Relaxed point defects in CdSe (F-43m)

Each is one defect in a periodic cell, named by the atoms that it adds and removes. Nearby atoms may have rearranged, and its site needn't be the most stable one. Unless it was free, the lattice is the bulk crystal's, which may come from another functional.

One Se vacancy (Cd27Se26, charge +2), relaxed in r2SCAN+rVV10:
53
Lattice="9.1518 0 -9.1518 0 9.1518 -9.1518 9.1518 9.1518 0" pbc="T T T"
Cd 15.262 15.256 -18.282
Se 13.745 13.734 -16.716
Se 16.777 16.764 -16.72
Se 10.616 7.609 -13.727
Se 7.626 10.616 -13.731
Se 13.74 10.739 -13.716
Se 10.745 13.733 -13.718
Se 16.768 13.737 -13.725
Se 13.737 16.773 -13.726
Cd 6.106 6.118 -12.204
Cd 12.181 6.103 -12.208
Cd 15.253 9.166 -12.207
Cd 6.106 12.174 -12.208
Cd 9.176 15.259 -12.207
Cd 9.169 9.172 -12.144
Cd 12.19 12.193 -12.133
Se 10.611 4.577 -10.699
Se 7.619 7.625 -10.688
Se 13.74 7.601 -10.692
Se 4.579 10.619 -10.691
Se 10.68 10.667 -10.65
Se 16.763 10.739 -10.699
Se 7.614 13.732 -10.698
Se 13.736 13.738 -10.692
Se 10.739 16.765 -10.688
Cd 12.216 9.131 -9.17
Cd 9.133 12.216 -9.176
Cd 9.162 6.169 -9.15
Cd 6.161 9.175 -9.141
Cd 15.179 12.19 -9.145
Cd 12.183 15.185 -9.138
Se 7.609 4.58 -7.702
Se 4.575 7.615 -7.694
Se 10.674 7.642 -7.633
Se 7.654 10.67 -7.631
Se 13.693 10.667 -7.635
Se 10.676 13.679 -7.633
Cd 3.075 3.07 -6.085
Cd 6.098 6.108 -6.136
Cd 12.194 6.174 -6.115
Cd 9.137 9.136 -6.096
Cd 15.192 9.174 -6.121
Cd 6.172 12.191 -6.116
Cd 9.173 15.184 -6.123
Cd 8.801 3.419 -5.756
Cd 3.402 8.808 -5.749
Se 4.594 4.582 -4.567
Se 7.614 7.604 -4.575
Se 10.674 10.67 -4.619
Cd 12.187 9.174 -3.122
Cd 9.165 12.191 -3.13
Cd 3.407 3.418 -0.356
Cd 8.8 8.809 -0.357

One Se vacancy (Cd27Se26, charge -1, atomic moments summing to 0.5 μB), relaxed in r2SCAN+rVV10:
53
Lattice="9.1518 0 -9.1518 0 9.1518 -9.1518 9.1518 9.1518 0" pbc="T T T"
Cd 15.233 15.238 -18.255
Cd 11.667 11.692 -18.075
Se 13.542 13.552 -16.965
Se 16.898 16.914 -16.942
Cd 9.676 11.725 -15.472
Cd 9.132 6.211 -15.303
Cd 6.184 9.147 -15.297
Cd 11.864 9.589 -15.343
Cd 15.155 12.258 -15.315
Cd 12.223 15.156 -15.306
Se 10.701 7.674 -13.756
Se 7.714 10.703 -13.794
Se 10.655 13.648 -13.78
Se 16.749 13.771 -13.813
Se 13.743 16.755 -13.809
Se 13.715 10.691 -13.727
Cd 6.105 6.129 -12.207
Cd 12.176 6.084 -12.191
Cd 9.127 9.135 -12.187
Cd 6.098 12.164 -12.203
Cd 12.246 12.267 -12.179
Cd 18.262 12.266 -12.236
Cd 9.175 15.235 -12.217
Cd 12.235 18.28 -12.23
Se 13.723 7.607 -10.675
Se 10.685 10.682 -10.686
Se 16.782 10.692 -10.698
Se 7.614 13.715 -10.677
Se 10.664 16.81 -10.671
Se 10.701 4.485 -10.627
Se 7.614 7.608 -10.613
Se 4.485 10.699 -10.618
Se 13.76 13.77 -10.607
Cd 9.486 0.412 -9.099
Cd 6.197 3.103 -9.101
Cd 9.139 6.01 -9.115
Cd 3.079 6.207 -9.107
Cd 6.025 9.151 -9.118
Cd 12.204 9.162 -9.145
Cd 9.161 12.209 -9.142
Se 10.679 7.6 -7.633
Se 7.603 10.684 -7.627
Se 13.753 10.683 -7.635
Se 10.678 13.76 -7.631
Se 7.808 4.411 -7.46
Se 4.456 7.768 -7.473
Cd 6.121 6.091 -6.152
Cd 9.157 9.163 -6.118
Cd 12.195 12.208 -6.12
Se 4.584 4.566 -4.584
Se 7.632 7.609 -4.589
Se 10.672 10.681 -4.576
Cd 6.098 9.158 -3.059

One interstitial Se atom (Cd27Se28, charge -2), relaxed in r2SCAN+rVV10:
55
Lattice="9.1518 0 -9.1518 0 9.1518 -9.1518 9.1518 9.1518 0" pbc="T T T"
Se 13.755 13.728 -17.058
Se 10.675 10.67 -16.779
Se 16.79 16.786 -16.788
Cd 15.227 12.22 -15.219
Cd 12.254 15.213 -15.207
Se 10.665 7.629 -13.707
Se 13.728 10.375 -13.718
Se 7.635 10.668 -13.708
Se 10.394 13.732 -13.709
Se 13.72 13.689 -13.728
Se 17.051 13.727 -13.747
Se 13.724 17.053 -13.737
Cd 15.19 15.215 -12.257
Cd 12.193 6.115 -12.19
Cd 9.14 9.147 -12.178
Cd 6.104 12.205 -12.199
Cd 12.224 12.236 -12.216
Se 10.667 4.59 -10.665
Se 7.589 7.582 -10.718
Se 13.704 7.63 -10.664
Se 4.596 10.667 -10.669
Se 10.685 10.672 -10.69
Se 16.786 10.667 -10.677
Se 7.637 13.695 -10.668
Se 10.668 16.785 -10.671
Se 13.706 13.732 -10.392
Cd 9.157 0.014 -9.15
Cd 9.151 6.143 -9.157
Cd 6.133 9.15 -9.166
Cd 6.126 3.034 -9.109
Cd 3.014 6.137 -9.082
Cd 12.177 9.151 -9.14
Cd 9.152 12.176 -9.15
Se 7.64 4.591 -7.644
Se 4.601 7.635 -7.639
Se 10.707 7.585 -7.599
Se 7.615 10.672 -7.615
Se 13.708 10.671 -7.64
Se 10.668 13.695 -7.635
Cd 6.129 0.068 -6.131
Cd 9.103 3.037 -6.121
Cd 3.053 3.055 -6.103
Cd 0.062 6.129 -6.133
Cd 6.115 6.115 -6.115
Cd 3.026 9.097 -6.124
Cd 9.168 9.151 -6.128
Se 4.578 4.582 -4.576
Se 7.64 7.632 -4.603
Se 10.67 10.67 -4.598
Cd 3.026 0.066 -3.026
Cd 0.051 3.038 -3.033
Cd 9.086 6.135 -3.016
Cd 6.133 9.089 -3.021
Cd 6.14 6.134 -0.063
Cd 3.034 3.036 -0.044

One interstitial Se atom (Cd27Se28, charge -1, atomic moments summing to 0.7 μB), relaxed in r2SCAN+rVV10:
55
Lattice="9.1518 0 -9.1518 0 9.1518 -9.1518 9.1518 9.1518 0" pbc="T T T"
Se 13.788 13.726 -16.95
Se 10.688 10.671 -16.766
Se 16.79 16.807 -16.786
Cd 12.256 15.325 -15.202
Se 16.946 13.722 -13.785
Se 10.649 7.598 -13.71
Se 13.727 10.363 -13.722
Se 7.658 10.699 -13.711
Se 10.504 13.729 -13.669
Se 13.719 13.712 -13.735
Se 13.726 17.111 -13.733
Cd 15.191 15.317 -12.264
Cd 9.157 3.059 -12.195
Cd 12.195 6.105 -12.191
Cd 9.132 9.139 -12.198
Cd 12.216 12.115 -12.212
Se 10.671 4.568 -10.669
Se 7.607 7.587 -10.698
Se 10.663 10.638 -10.667
Se 16.771 10.669 -10.689
Se 7.63 13.697 -10.673
Se 10.668 16.808 -10.67
Se 13.709 7.599 -10.648
Se 4.593 10.698 -10.648
Se 13.67 13.725 -10.507
Cd 6.113 3.058 -9.153
Cd 12.196 3.058 -9.15
Cd 9.15 6.107 -9.156
Cd 6.109 9.14 -9.173
Cd 9.155 0.038 -9.15
Cd 2.997 6.126 -9.115
Cd 12.198 9.142 -9.133
Cd 9.152 12.195 -9.149
Se 4.595 7.601 -7.654
Se 13.711 10.698 -7.66
Se 7.635 4.568 -7.637
Se 10.685 7.593 -7.618
Se 7.636 10.637 -7.637
Se 10.674 13.698 -7.631
Cd 0.035 6.12 -6.154
Cd 6.149 0.117 -6.147
Cd 3.06 3.056 -6.096
Cd 9.153 3.061 -6.108
Cd 6.114 6.104 -6.112
Cd 3.014 9.055 -6.136
Cd 9.173 9.143 -6.104
Cd 6.088 12.109 -6.082
Se 4.578 4.582 -4.576
Se 7.655 7.6 -4.596
Se 10.65 10.7 -4.595
Cd 6.098 3.053 -3.054
Cd 3.007 0.116 -3.007
Cd 9.116 6.125 -2.993
Cd 6.142 9.052 -3.01
Cd 6.159 6.125 -0.033

Cd in place of one Se atom (Cd28Se26, charge +4), relaxed in r2SCAN+rVV10:
54
Lattice="9.1518 0 -9.1518 0 9.1518 -9.1518 9.1518 9.1518 0" pbc="T T T"
Se 13.788 13.77 -16.76
Se 16.759 16.762 -16.747
Cd 9.047 9.065 -15.149
Se 10.647 7.614 -13.709
Se 7.604 10.661 -13.702
Se 13.755 10.787 -13.74
Se 10.793 13.731 -13.742
Se 16.748 13.71 -13.698
Se 13.707 16.743 -13.689
Cd 6.109 6.112 -12.199
Cd 12.229 12.224 -12.144
Cd 9.156 9.194 -11.908
Se 10.66 4.616 -10.743
Se 7.593 7.593 -10.651
Se 13.782 7.731 -10.732
Se 4.612 10.649 -10.717
Se 16.794 10.781 -10.708
Se 7.718 13.778 -10.724
Se 13.75 13.752 -10.696
Se 10.772 16.771 -10.692
Se 10.733 10.73 -10.632
Cd 9.209 6.167 -9.16
Cd 9.128 12.202 -9.151
Cd 15.197 12.214 -9.18
Cd 12.206 15.193 -9.16
Cd 12.196 9.141 -9.146
Cd 6.155 9.199 -9.136
Se 7.642 4.571 -7.747
Se 4.583 7.615 -7.723
Se 13.683 10.724 -7.684
Se 10.716 13.67 -7.673
Se 10.688 7.643 -7.64
Se 7.665 10.665 -7.637
Cd 6.176 6.15 -6.218
Cd 12.212 6.174 -6.154
Cd 6.188 12.203 -6.16
Cd 3.053 3.055 -6.085
Cd 9.155 9.139 -6.113
Cd 14.963 9.198 -6.098
Cd 9.179 14.987 -6.116
Cd 8.801 3.531 -5.749
Cd 3.535 8.796 -5.734
Se 4.624 4.622 -4.669
Se 7.636 7.611 -4.597
Se 10.683 10.665 -4.63
Cd 9.258 6.159 -3.128
Cd 12.187 9.206 -3.112
Cd 6.184 9.253 -3.135
Cd 9.214 12.199 -3.14
Cd 3.22 6.041 -2.974
Cd 6.004 3.231 -2.949
Cd 8.784 8.791 -0.481
Cd 3.381 3.394 -0.329
Cd 6.024 6.043 -0.163

Cd in place of one Se atom (Cd28Se26, charge -2), relaxed in r2SCAN+rVV10:
54
Lattice="9.1518 0 -9.1518 0 9.1518 -9.1518 9.1518 9.1518 0" pbc="T T T"
Cd 10.643 10.416 -16.72
Se 13.772 13.801 -16.668
Se 16.661 16.607 -16.705
Cd 6.257 9.263 -15.218
Cd 15.158 12.083 -15.203
Cd 18.209 15.129 -15.177
Cd 12.324 15.413 -15.13
Se 13.564 10.497 -13.851
Se 7.837 10.929 -13.926
Se 16.692 13.586 -13.656
Se 10.574 7.429 -13.593
Se 10.779 13.845 -13.64
Se 13.822 16.96 -13.628
Cd 9.116 9.259 -12.339
Cd 12.217 12.099 -12.267
Cd 15.228 9.327 -12.202
Cd 6.087 12.014 -12.188
Cd 15.236 15.24 -12.177
Cd 18.243 12.082 -12.123
Cd 3.082 9.26 -12.039
Se 7.524 7.802 -10.754
Se 10.75 16.613 -10.768
Se 10.548 4.639 -10.722
Se 13.745 7.629 -10.709
Se 10.664 10.639 -10.676
Se 7.589 13.639 -10.698
Se 13.765 13.589 -10.716
Se 16.879 10.495 -10.544
Se 4.353 10.93 -10.45
Cd 9.023 6.249 -9.258
Cd 12.206 9.115 -9.153
Cd 5.938 9.264 -9.172
Cd 15.316 12.094 -9.174
Cd 12.246 15.13 -9.192
Cd 9.139 12.172 -9.137
Cd 9.229 17.954 -9.067
Cd 11.671 3.551 -8.625
Se 7.551 4.66 -7.716
Se 4.668 7.459 -7.691
Se 10.673 7.574 -7.626
Se 7.6 10.637 -7.616
Se 13.73 10.634 -7.614
Se 10.657 13.69 -7.607
Cd 9.607 3.555 -6.526
Cd 2.943 8.76 -6.155
Cd 9.153 9.119 -6.098
Cd 12.189 12.167 -6.091
Cd 6.121 6.063 -6.016
Se 4.593 4.485 -4.542
Se 7.586 7.654 -4.541
Se 10.669 10.635 -4.549
Cd 9.062 6.078 -3.059
Cd 3.102 6.029 -2.999
Cd 6.054 6.047 -0.061

Cd in place of one Se atom (Cd28Se26, charge +1, atomic moments summing to 0.4 μB), relaxed in r2SCAN+rVV10:
54
Lattice="9.1518 0 -9.1518 0 9.1518 -9.1518 9.1518 9.1518 0" pbc="T T T"
Cd 10.687 10.657 -16.77
Se 16.793 16.779 -16.794
Se 13.744 13.727 -16.731
Cd 12.363 9.155 -15.082
Se 10.683 7.625 -13.745
Se 7.626 10.606 -13.73
Se 10.729 13.731 -13.709
Se 16.791 13.758 -13.738
Se 13.736 16.774 -13.725
Se 13.817 10.73 -13.64
Cd 6.106 6.105 -12.201
Cd 9.191 9.135 -12.17
Cd 6.099 12.166 -12.204
Cd 12.22 12.199 -12.152
Cd 9.148 15.249 -12.188
Se 16.7 10.718 -10.759
Se 10.632 4.566 -10.693
Se 7.623 7.622 -10.677
Se 13.714 7.584 -10.669
Se 4.573 10.606 -10.68
Se 10.678 10.673 -10.667
Se 7.612 13.698 -10.69
Se 13.722 13.758 -10.665
Se 10.667 16.77 -10.674
Cd 12.212 9.155 -9.161
Cd 9.152 12.211 -9.154
Cd 15.209 12.189 -9.172
Cd 9.162 6.143 -9.144
Cd 6.13 9.136 -9.111
Cd 6.12 15.252 -9.149
Cd 12.182 15.255 -9.14
Se 7.621 4.56 -7.671
Se 4.554 7.63 -7.616
Se 10.675 7.641 -7.63
Se 7.638 10.674 -7.628
Se 13.714 10.673 -7.629
Se 10.676 13.713 -7.63
Cd 3.051 3.062 -6.103
Cd 6.088 6.095 -6.114
Cd 12.196 6.152 -6.109
Cd 15.225 9.132 -6.145
Cd 9.144 9.156 -6.094
Cd 6.153 12.198 -6.086
Cd 9.165 15.254 -6.125
Cd 8.948 3.263 -5.872
Se 4.586 4.551 -4.569
Se 7.634 7.584 -4.595
Se 10.677 10.673 -4.592
Cd 3.047 6.097 -3.067
Cd 12.162 9.131 -3.084
Cd 9.134 12.189 -3.099
Cd 6.106 9.082 -3.047
Cd 3.276 3.267 -0.216
Cd 9.026 9.164 -0.142

Cd in place of one Se atom (Cd28Se26, charge -1, atomic moments summing to 0.5 μB), relaxed in r2SCAN+rVV10:
54
Lattice="9.1518 0 -9.1518 0 9.1518 -9.1518 9.1518 9.1518 0" pbc="T T T"
Cd 10.637 10.392 -16.737
Se 13.771 13.813 -16.664
Se 16.657 16.611 -16.694
Cd 6.248 9.272 -15.209
Cd 15.161 12.094 -15.211
Cd 18.22 15.122 -15.188
Cd 12.323 15.427 -15.127
Se 7.844 10.931 -13.934
Se 13.586 10.499 -13.831
Se 16.696 13.59 -13.659
Se 10.569 7.443 -13.602
Se 10.782 13.845 -13.646
Se 13.823 16.963 -13.623
Cd 9.108 9.268 -12.33
Cd 12.212 12.106 -12.26
Cd 6.089 6.092 -12.182
Cd 15.231 9.264 -12.198
Cd 6.088 12.007 -12.189
Cd 18.252 12.094 -12.123
Cd 3.09 9.273 -12.043
Se 7.522 7.803 -10.756
Se 10.756 16.618 -10.771
Se 10.55 4.647 -10.715
Se 13.729 7.626 -10.695
Se 10.664 10.642 -10.677
Se 7.587 13.638 -10.699
Se 13.768 13.594 -10.719
Se 16.865 10.496 -10.56
Se 4.346 10.936 -10.442
Cd 9.023 6.26 -9.255
Cd 5.945 9.275 -9.182
Cd 15.309 12.1 -9.17
Cd 12.241 15.126 -9.19
Cd 12.193 9.124 -9.139
Cd 9.135 12.172 -9.138
Cd 9.203 17.908 -9.087
Cd 11.682 3.55 -8.625
Se 7.555 4.661 -7.719
Se 4.664 7.469 -7.701
Se 10.667 7.579 -7.619
Se 7.597 10.64 -7.613
Se 13.732 10.639 -7.614
Se 10.662 13.684 -7.61
Cd 9.601 3.546 -6.52
Cd 2.97 8.735 -6.136
Cd 9.152 9.128 -6.095
Cd 12.192 12.167 -6.085
Cd 6.112 6.057 -6.025
Se 7.592 7.639 -4.55
Se 4.595 4.486 -4.54
Se 10.667 10.639 -4.544
Cd 9.067 6.069 -3.055
Cd 3.098 6.031 -3.008
Cd 6.061 6.047 -0.063

One interstitial Cd atom (Cd65Se64, charge +2), relaxed in r2SCAN+rVV10:
129
Lattice="-12.2025 0 12.2025 0 12.2025 12.2025 -12.2025 12.2025 0" pbc="T T T"
Cd -3.053 3.054 0.006
Cd -0.115 0.115 0.112
Cd -5.997 5.997 0.108
Cd -9.153 9.165 0.2
Cd -3.053 0.01 3.052
Cd -6.097 3.053 3.052
Cd -0.007 3.053 3.051
Cd -9.148 6.103 3.087
Cd -3.052 6.097 3.051
Cd -12.206 9.16 3.088
Cd -6.096 9.152 3.09
Cd -9.156 12.212 3.09
Se -4.579 4.576 4.578
Se -7.628 7.629 4.587
Se -10.676 10.677 4.587
Se -13.729 13.727 4.577
Cd -5.992 0.115 5.989
Cd -0.108 5.998 5.995
Cd -9.15 3.094 6.096
Cd -3.053 3.053 6.096
Cd -12.198 6.113 6.109
Cd -6.103 6.106 6.103
Cd -15.217 9.16 6.097
Cd -9.153 9.156 6.115
Cd -3.088 9.152 6.098
Cd -12.203 12.206 6.102
Cd -6.11 12.2 6.109
Cd -9.158 15.221 6.098
Se -7.628 4.585 7.628
Se -10.677 7.628 7.628
Se -4.585 7.629 7.629
Se -13.719 10.677 7.629
Se -7.627 10.678 7.628
Se -10.676 13.719 7.629
Se -16.772 13.734 7.655
Se -13.736 16.77 7.653
Cd -9.151 0.204 9.148
Cd -6.097 3.092 9.149
Cd -3.087 6.101 9.148
Cd -18.105 9.162 9.147
Cd -15.216 12.211 9.149
Cd -12.207 15.221 9.148
Cd -12.208 3.092 9.155
Cd -15.219 6.101 9.157
Cd -9.153 6.117 9.152
Cd -12.191 9.156 9.152
Cd -6.115 9.155 9.152
Cd -0.196 9.156 9.152
Cd -9.153 12.193 9.152
Cd -3.088 12.209 9.155
Cd -6.097 15.219 9.156
Cd -9.147 18.108 9.158
Se -10.676 4.585 10.676
Se -13.719 7.629 10.676
Se -7.628 7.627 10.677
Se -16.745 10.711 10.711
Se -10.678 10.677 10.677
Se -4.586 10.676 10.676
Se -13.728 13.73 10.689
Se -7.629 13.719 10.676
Se -19.796 13.76 10.709
Se -10.708 16.746 10.71
Se -16.777 16.779 10.688
Se -13.759 19.798 10.708
Cd -9.156 3.089 12.205
Cd -12.203 6.104 12.2
Cd -6.109 6.111 12.195
Cd -15.218 9.15 12.207
Cd -9.153 9.155 12.189
Cd -3.087 9.159 12.205
Cd -18.28 12.231 12.226
Cd -12.197 12.198 12.195
Cd -6.103 12.205 12.202
Cd -9.149 15.218 12.208
Cd -15.252 15.259 12.203
Cd -12.223 18.288 12.225
Se -13.728 4.576 13.727
Se -10.677 7.627 13.717
Se -16.772 7.653 13.736
Se -13.73 10.689 13.728
Se -7.629 10.676 13.718
Se -22.853 13.734 13.736
Se -16.767 13.741 13.739
Se -10.69 13.728 13.729
Se -4.578 13.727 13.728
Se -19.819 16.777 13.727
Se -13.736 16.772 13.738
Se -7.654 16.771 13.736
Se -16.778 19.819 13.726
Se -13.737 22.853 13.736
Se -19.793 10.712 13.765
Se -10.706 19.801 13.76
Cd -9.158 6.098 15.214
Cd -12.209 9.149 15.214
Cd -6.097 9.159 15.214
Cd -9.151 12.207 15.215
Cd -15.253 12.207 15.254
Cd -18.304 15.259 15.254
Cd -12.203 15.259 15.253
Cd -15.253 18.309 15.253
Se -10.712 10.707 16.745
Se -19.798 19.795 16.742
Se -13.737 7.653 16.771
Se -16.777 10.691 16.78
Se -19.818 13.731 16.78
Se -13.738 13.741 16.769
Se -7.658 13.734 16.771
Se -22.855 16.771 16.772
Se -16.768 16.771 16.769
Se -10.689 16.782 16.777
Se -13.728 19.821 16.778
Se -16.773 22.852 16.772
Cd -9.15 9.154 18.102
Cd -12.225 12.229 18.28
Cd -15.254 15.258 18.304
Cd -18.282 18.287 18.282
Se -13.759 10.71 19.797
Se -16.778 13.729 19.818
Se -10.711 13.763 19.795
Se -19.797 16.746 19.798
Se -13.73 16.78 19.819
Se -22.892 19.811 19.814
Se -16.747 19.799 19.798
Se -19.82 22.892 19.814
Cd -21.356 21.351 21.356
Se -13.737 13.736 22.852
Se -16.773 16.771 22.855
Se -19.812 19.819 22.897
Se -22.891 22.896 22.891

Se in place of one Cd atom (Cd63Se65, charge +2), relaxed in r2SCAN+rVV10:
128
Lattice="-12.2025 0 12.2025 0 12.2025 12.2025 -12.2025 12.2025 0" pbc="T T T"
Cd -9.114 9.111 0.03
Cd -3.109 3.099 0.108
Cd -3.13 0.068 3.129
Cd -6.127 3.084 3.069
Cd -0.115 3.097 3.106
Cd -9.149 6.114 3.053
Cd -3.07 6.136 3.074
Cd -12.172 9.11 3.087
Cd -6.084 9.146 3.061
Cd -9.125 12.096 3.077
Se -4.578 4.587 4.582
Se -7.627 7.636 4.575
Se -10.7 10.672 4.597
Se -13.739 13.72 4.617
Cd -6.101 0.002 6.101
Cd -9.134 3.084 6.076
Cd -3.067 3.084 6.13
Cd -6.098 6.124 6.105
Cd -15.255 9.14 6.123
Cd -9.141 9.146 6.117
Cd -12.207 12.201 6.149
Cd -9.165 15.225 6.113
Se -7.62 4.587 7.624
Se -10.689 7.624 7.619
Se -4.569 7.638 7.633
Se -13.739 10.668 7.637
Se -7.623 10.685 7.627
Se -16.779 13.726 7.625
Se -10.682 13.724 7.648
Se -13.721 16.794 7.634
Cd -9.074 0.068 9.072
Cd -12.097 3.098 9.094
Cd -6.073 3.083 9.135
Cd -9.13 6.136 9.132
Cd -18.281 9.141 9.149
Cd -6.11 9.15 9.147
Cd -0.028 9.113 9.114
Cd -3.077 12.105 9.125
Cd -9.146 18.27 9.146
Cd -15.242 6.101 9.163
Cd -3.047 6.119 9.156
Cd -12.195 9.159 9.153
Cd -15.25 12.215 9.154
Cd -9.16 12.188 9.161
Cd -6.117 15.228 9.158
Cd -12.217 15.255 9.162
Se -10.681 4.614 10.677
Se -13.734 7.638 10.671
Se -7.617 7.626 10.689
Se -16.767 10.668 10.666
Se -10.682 10.673 10.681
Se -4.593 10.679 10.704
Se -19.788 13.718 10.665
Se -13.726 13.723 10.678
Se -7.647 13.727 10.682
Se -16.77 16.793 10.683
Se -10.675 16.769 10.676
Se -13.709 19.833 10.695
Cd -9.097 3.095 12.085
Se -12.201 0.004 12.204
Cd -12.204 6.157 12.202
Cd -3.088 9.112 12.174
Cd -15.252 9.159 12.21
Cd -9.153 9.16 12.193
Cd -18.256 12.201 12.197
Cd -12.203 12.204 12.202
Cd -6.15 12.205 12.209
Cd -15.243 15.256 12.187
Cd -9.161 15.255 12.217
Cd -18.314 18.289 12.215
Cd -12.2 18.271 12.203
Se -22.969 13.68 13.638
Se -13.727 4.615 13.725
Se -16.784 7.624 13.716
Se -10.673 7.641 13.731
Se -19.807 10.672 13.705
Se -13.724 10.673 13.723
Se -7.638 10.671 13.738
Se -16.757 13.725 13.721
Se -10.678 13.724 13.726
Se -4.613 13.722 13.74
Se -19.85 16.742 13.729
Se -13.728 16.77 13.729
Se -7.631 16.792 13.723
Se -16.78 19.818 13.745
Se -10.688 19.829 13.715
Se -13.755 22.915 13.759
Cd -9.169 6.099 15.235
Cd -15.244 12.189 15.244
Cd -18.293 15.224 15.238
Cd -12.188 15.256 15.242
Cd -6.127 9.141 15.253
Cd -12.211 9.161 15.252
Cd -9.154 12.218 15.25
Cd -15.26 18.269 15.257
Se -13.714 7.626 16.788
Se -16.777 10.686 16.781
Se -10.666 10.671 16.767
Se -19.857 13.71 16.75
Se -13.722 13.727 16.757
Se -7.623 13.728 16.782
Se -22.876 16.743 16.759
Se -16.787 16.747 16.779
Se -10.682 16.792 16.773
Se -19.835 19.796 16.772
Se -13.746 19.818 16.778
Se -16.789 22.849 16.788
Cd -9.151 9.141 18.277
Cd -15.258 9.15 18.294
Cd -18.306 12.211 18.301
Cd -12.197 12.205 18.255
Cd -15.248 15.228 18.286
Cd -24.391 18.29 18.293
Cd -18.306 18.283 18.301
Cd -12.215 18.292 18.311
Se -13.701 10.679 19.811
Se -10.666 13.722 19.791
Se -19.826 16.747 19.821
Se -13.735 16.746 19.843
Se -22.861 19.818 19.828
Se -16.778 19.798 19.829
Se -19.819 22.849 19.818
Se -16.754 13.711 19.853
Se -16.763 16.745 22.873
Se -19.828 19.818 22.862
Se -22.848 22.914 22.852
Se -13.643 13.686 22.967
Cd -18.295 18.292 24.393

One Cd vacancy (Cd63Se64, charge -2), relaxed in r2SCAN+rVV10:
127
Lattice="-12.2025 0 12.2025 0 12.2025 12.2025 -12.2025 12.2025 0" pbc="T T T"
Se -10.685 10.674 4.536
Se -13.732 13.729 4.54
Se -4.576 4.58 4.578
Se -7.628 7.631 4.573
Cd -12.207 12.204 6.045
Cd -6.099 6.115 6.102
Cd -9.174 9.179 6.073
Cd -15.232 15.241 6.076
Se -7.623 4.581 7.625
Se -10.67 7.625 7.622
Se -4.572 7.634 7.63
Se -13.726 10.678 7.615
Se -7.625 10.671 7.623
Se -16.779 13.738 7.624
Se -10.684 13.72 7.616
Se -13.735 16.783 7.626
Cd -12.209 9.145 9.143
Cd -15.262 12.199 9.143
Cd -9.145 12.211 9.144
Cd -12.197 15.263 9.143
Cd -9.17 6.083 9.169
Cd -6.074 9.182 9.172
Cd -18.327 15.242 9.17
Cd -15.23 18.338 9.174
Se -10.675 4.543 10.673
Se -13.724 7.614 10.681
Se -7.622 7.627 10.668
Se -16.789 10.678 10.679
Se -10.675 10.673 10.674
Se -4.537 10.679 10.68
Se -19.862 13.729 10.671
Se -13.73 13.729 10.674
Se -7.616 13.721 10.684
Se -16.778 16.783 10.669
Se -10.681 16.788 10.681
Se -13.726 19.869 10.679
Cd -12.203 6.048 12.202
Cd -15.261 9.146 12.196
Cd -9.144 9.146 12.208
Cd -18.359 12.205 12.198
Cd -12.202 12.204 12.202
Cd -6.046 12.205 12.206
Cd -15.261 15.263 12.207
Cd -9.144 15.264 12.197
Cd -18.314 18.297 12.213
Cd -12.202 18.362 12.202
Cd -21.47 15.142 12.29
Cd -15.16 21.454 12.302
Se -23.08 13.54 13.526
Se -13.566 23.047 13.564
Se -13.73 4.541 13.729
Se -16.781 7.625 13.735
Se -10.682 7.615 13.723
Se -19.867 10.675 13.722
Se -13.73 10.673 13.73
Se -7.616 10.679 13.726
Se -16.788 13.721 13.72
Se -10.674 13.729 13.73
Se -4.54 13.727 13.734
Se -19.857 16.747 13.701
Se -13.723 16.788 13.723
Se -7.624 16.781 13.736
Se -16.768 19.836 13.71
Se -10.676 19.868 13.726
Cd -21.479 12.295 15.13
Cd -24.314 15.142 15.137
Cd -15.234 6.082 15.235
Cd -18.33 9.179 15.232
Cd -6.075 15.24 15.234
Cd -21.357 18.278 15.249
Cd -9.172 18.335 15.231
Cd -12.305 21.449 15.155
Cd -15.157 24.311 15.158
Cd -12.196 9.147 15.261
Cd -15.26 12.212 15.26
Cd -9.143 12.2 15.261
Cd -18.333 15.247 15.25
Cd -12.208 15.264 15.26
Cd -15.26 18.317 15.255
Cd -18.287 21.35 15.255
Se -19.86 13.693 16.747
Se -13.734 7.626 16.782
Se -16.78 10.671 16.78
Se -10.678 10.68 16.789
Se -13.72 13.722 16.788
Se -7.623 13.737 16.781
Se -22.904 16.748 16.751
Se -16.78 16.761 16.774
Se -10.668 16.782 16.779
Se -19.833 19.82 16.774
Se -13.712 19.833 16.765
Se -16.764 22.89 16.765
Cd -15.23 9.181 18.331
Cd -18.308 12.22 18.298
Cd -21.356 15.247 18.275
Cd -15.253 15.25 18.326
Cd -9.169 15.241 18.328
Cd -24.392 18.298 18.294
Cd -18.305 18.296 18.302
Cd -12.215 18.297 18.312
Cd -15.254 21.348 18.286
Cd -21.352 21.35 18.321
Cd -18.302 24.399 18.302
Cd -12.198 12.207 18.359
Se -16.756 13.697 19.85
Se -19.831 16.761 19.828
Se -22.896 19.836 19.841
Se -16.773 19.817 19.832
Se -19.84 22.89 19.841
Se -13.721 10.678 19.868
Se -10.67 13.73 19.865
Se -13.703 16.746 19.854
Cd -21.35 18.317 21.348
Cd -18.279 15.249 21.354
Cd -15.25 18.275 21.357
Cd -18.319 21.349 21.351
Cd -21.446 24.313 21.447
Cd -15.138 12.304 21.467
Cd -12.293 15.143 21.469
Cd -24.303 21.454 21.451
Se -16.75 16.743 22.904
Se -19.837 19.832 22.895
Se -23.037 23.048 23.042
Se -13.529 13.536 23.076
Cd -15.136 15.138 24.315
Cd -21.446 21.45 24.302
Cd -18.292 18.295 24.393
